Relaxed structures: Fm-3m SrS(100) on Pnma SrH2(011)

6 cells of SrS(100) on 2 of SrH2(011), with [011] along [01-1]; the film is strained by −1.1% and −3.4% in the plane and +0.9% along its normal. The learned potential PET-MAD placed the film on the substrate, for up to three pairs of terminations. DFT then relaxed up to 6 Å on each side of the interface, with the rest of the substrate held and the rest of the film rigid, and the same atoms of each slab alone.

The interface (96 H, 36 S and 84 Sr atoms), relaxed in r2SCAN+rVV10:
216
Lattice="0 8.2324 0 -12.638 0 0 0 0 50.4" pbc="T T F"
H -6.802 2.385 6.847
H -0.483 2.385 6.847
H -9 6.491 6.853
H -2.681 6.491 6.853
H -10.445 0.653 7.36
H -4.126 0.653 7.36
H -11.668 4.77 7.357
H -5.349 4.77 7.357
Sr -8.038 0.452 7.575
Sr -1.719 0.452 7.575
Sr -7.755 4.569 7.575
Sr -1.436 4.569 7.575
Sr -11.156 2.668 8.431
Sr -4.837 2.668 8.431
Sr -10.958 6.785 8.432
Sr -4.639 6.785 8.432
H -8.758 2.554 8.556
H -2.439 2.554 8.556
H -7.037 6.673 8.553
H -0.718 6.673 8.553
H -12.601 0.945 9.518
H -6.282 0.945 9.518
H -9.515 5.06 9.512
H -3.196 5.06 9.512
H -9.26 0.003 9.944
H -2.941 0.003 9.944
H -6.54 4.12 9.937
H -0.221 4.12 9.937
H -10.448 2.518 10.775
H -4.129 2.518 10.775
H -11.668 6.633 10.775
H -5.349 6.633 10.775
Sr -8.02 2.261 10.9
Sr -1.701 2.261 10.9
Sr -7.778 6.378 10.901
Sr -1.459 6.378 10.901
Sr -11.125 0.488 11.856
Sr -4.806 0.488 11.856
Sr -10.992 4.605 11.856
Sr -4.673 4.605 11.856
H -7.24 0.221 11.996
H -0.921 0.221 11.996
H -8.558 4.337 11.996
H -2.239 4.337 11.996
H -12.469 2.73 12.841
H -6.15 2.73 12.841
H -9.647 6.846 12.841
H -3.328 6.846 12.841
H -9.31 1.803 13.329
H -2.991 1.803 13.329
H -6.488 5.919 13.329
H -0.169 5.919 13.329
H -11.717 0.196 14.174
H -5.398 0.196 14.174
H -10.399 4.312 14.174
H -4.08 4.312 14.174
Sr -7.965 4.045 14.315
Sr -1.646 4.045 14.315
Sr -7.832 8.161 14.315
Sr -1.513 8.161 14.315
Sr -11.125 2.272 15.247
Sr -4.806 2.272 15.247
Sr -10.992 6.388 15.247
Sr -4.673 6.388 15.247
H -7.24 2.004 15.387
H -0.921 2.004 15.387
H -8.558 6.12 15.387
H -2.239 6.12 15.387
H -9.647 0.397 16.233
H -3.328 0.397 16.233
H -12.469 4.513 16.233
H -6.15 4.513 16.233
H -9.31 3.586 16.72
H -2.991 3.586 16.72
H -6.488 7.702 16.72
H -0.169 7.702 16.72
H -11.717 1.979 17.565
H -5.398 1.979 17.565
H -10.399 6.095 17.565
H -4.08 6.095 17.565
Sr -7.832 1.712 17.706
Sr -1.513 1.712 17.706
Sr -7.965 5.828 17.706
Sr -1.646 5.828 17.706
Sr -11.125 4.055 18.638
Sr -4.806 4.055 18.638
Sr -10.992 8.171 18.638
Sr -4.673 8.171 18.638
H -7.24 3.787 18.779
H -0.921 3.787 18.779
H -8.558 7.904 18.779
H -2.239 7.904 18.779
H -9.647 2.18 19.624
H -3.328 2.18 19.624
H -12.469 6.296 19.624
H -6.15 6.296 19.624
H -6.488 1.253 20.111
H -0.169 1.253 20.111
H -9.31 5.369 20.111
H -2.991 5.369 20.111
H -5.38 3.773 20.946
Sr -7.815 3.522 21.045
H -11.721 3.767 20.959
H -10.437 7.884 20.95
H -4.069 7.9 20.974
Sr -1.514 3.524 21.127
Sr -7.989 7.634 21.053
Sr -1.646 7.64 21.126
Sr -10.997 1.732 22.042
Sr -11.166 5.838 22.035
Sr -4.818 5.863 22.037
H -8.563 1.499 22.06
Sr -4.62 1.747 22.06
H -7.242 5.616 22.083
H -0.96 5.601 22.233
H -2.198 1.484 22.252
H -9.621 3.945 23.007
H -3.417 4.019 23.007
H -6.149 8.115 23.018
H -12.435 8.091 23.108
H -9.316 7.199 23.331
H -6.472 3.147 23.37
H -0.15 3.053 23.501
H -2.952 7.213 23.559
Sr -7.878 1.289 24.293
Sr -7.926 5.342 24.329
H -10.222 1.489 24.365
H -11.734 5.523 24.369
H -5.595 5.638 24.369
H -4.02 1.406 24.481
Sr -1.569 1.156 24.627
Sr -1.594 5.292 24.6
Sr -10.822 3.579 25.433
Sr -4.778 3.614 25.362
Sr -10.926 7.66 25.366
H -2.43 3.196 25.494
Sr -5.089 7.725 25.483
H -7.563 7.412 25.624
H -8.428 3.194 25.703
H -6.161 1.682 25.94
H -12.262 1.664 26.041
H -9.597 5.721 25.953
H -0.459 6.927 26.015
H -3.651 5.824 26.08
Sr -8.033 2.014 28.127
Sr -8.227 6.114 28.141
S -5.988 4.104 28.218
S -10.265 8.198 28.272
S -10.361 4.001 28.393
S -5.959 8.091 28.439
Sr -12.444 1.955 28.495
S -1.814 4.044 28.53
Sr -12.473 6.151 28.454
S -1.939 8.228 28.454
Sr -3.939 2.004 28.615
Sr -3.855 6.066 28.559
S -8.147 2.001 31.323
S -8.183 6.103 31.345
Sr -10.266 4.043 31.383
Sr -6.093 4.071 31.398
S -12.369 6.136 31.435
Sr -6.085 8.149 31.417
Sr -10.241 8.177 31.375
S -12.371 1.972 31.479
S -3.977 2.009 31.489
Sr -1.821 4.053 31.487
S -3.955 6.095 31.504
Sr -1.856 8.171 31.473
Sr -12.381 1.994 34.459
Sr -8.168 1.994 34.459
Sr -3.955 1.994 34.459
S -10.274 4.053 34.459
S -6.062 4.053 34.459
S -1.849 4.053 34.459
Sr -12.381 6.111 34.459
Sr -8.168 6.111 34.459
Sr -3.955 6.111 34.459
S -10.274 8.169 34.459
S -6.062 8.169 34.459
S -1.849 8.169 34.459
S -12.381 1.994 37.499
S -8.168 1.994 37.499
S -3.955 1.994 37.499
Sr -10.274 4.053 37.499
Sr -6.062 4.053 37.499
Sr -1.849 4.053 37.499
S -12.381 6.111 37.499
S -8.168 6.111 37.499
S -3.955 6.111 37.499
Sr -10.274 8.169 37.499
Sr -6.062 8.169 37.499
Sr -1.849 8.169 37.499
Sr -12.377 1.998 40.541
Sr -8.165 1.998 40.541
Sr -3.952 1.998 40.541
S -10.271 4.058 40.523
S -6.058 4.058 40.523
S -1.845 4.058 40.523
Sr -12.377 6.114 40.541
Sr -8.165 6.114 40.541
Sr -3.952 6.114 40.541
S -10.271 8.174 40.523
S -6.058 8.174 40.523
S -1.845 8.174 40.523
Sr -10.27 4.056 43.507
Sr -6.057 4.056 43.507
Sr -1.844 4.056 43.507
Sr -10.27 8.172 43.507
Sr -6.057 8.172 43.507
Sr -1.844 8.172 43.507
S -12.376 1.999 43.55
S -8.164 1.999 43.55
S -3.951 1.999 43.55
S -12.376 6.115 43.55
S -8.164 6.115 43.55
S -3.951 6.115 43.55

The strained slab of Fm-3m SrS(100) alone (36 S and 36 Sr atoms), relaxed in r2SCAN+rVV10:
72
Lattice="0 8.2324 0 -12.638 0 0 0 0 28.8" pbc="T T F"
S -10.284 4.049 6.827
S -6.069 4.048 6.828
S -1.855 4.048 6.828
S -10.282 8.166 6.826
S -6.068 8.165 6.83
S -1.857 8.166 6.833
Sr -12.389 1.99 6.873
Sr -8.175 1.991 6.872
Sr -3.963 1.991 6.872
Sr -12.389 6.107 6.872
Sr -8.176 6.106 6.872
Sr -3.961 6.106 6.875
Sr -10.285 4.048 9.839
Sr -6.072 4.048 9.84
Sr -1.859 4.047 9.839
Sr -10.284 8.163 9.838
Sr -6.072 8.164 9.838
Sr -1.86 8.165 9.842
S -12.391 1.99 9.858
S -8.178 1.991 9.858
S -3.966 1.99 9.858
S -12.391 6.106 9.857
S -8.178 6.106 9.856
S -3.965 6.107 9.858
Sr -12.391 1.987 12.882
Sr -8.178 1.987 12.882
Sr -3.966 1.987 12.882
S -10.285 4.045 12.882
S -6.072 4.045 12.882
S -1.859 4.045 12.882
Sr -12.391 6.104 12.882
Sr -8.178 6.104 12.882
Sr -3.966 6.104 12.882
S -10.285 8.162 12.882
S -6.072 8.162 12.882
S -1.859 8.162 12.882
S -12.391 1.987 15.923
S -8.178 1.987 15.923
S -3.966 1.987 15.923
Sr -10.285 4.045 15.923
Sr -6.072 4.045 15.923
Sr -1.859 4.045 15.923
S -12.391 6.104 15.923
S -8.178 6.104 15.923
S -3.966 6.104 15.923
Sr -10.285 8.162 15.923
Sr -6.072 8.162 15.923
Sr -1.859 8.162 15.923
S -10.281 4.051 18.947
S -6.068 4.051 18.947
S -1.856 4.051 18.947
S -10.281 8.167 18.947
S -6.068 8.167 18.947
S -1.856 8.167 18.947
Sr -12.388 1.991 18.965
Sr -8.175 1.991 18.965
Sr -3.962 1.991 18.965
Sr -12.388 6.107 18.965
Sr -8.175 6.107 18.965
Sr -3.962 6.107 18.965
Sr -10.28 4.049 21.931
Sr -6.068 4.049 21.931
Sr -1.855 4.049 21.931
Sr -10.28 8.165 21.931
Sr -6.068 8.165 21.931
Sr -1.855 8.165 21.931
S -12.387 1.992 21.974
S -8.174 1.992 21.974
S -3.961 1.992 21.974
S -12.387 6.108 21.974
S -8.174 6.108 21.974
S -3.961 6.108 21.974
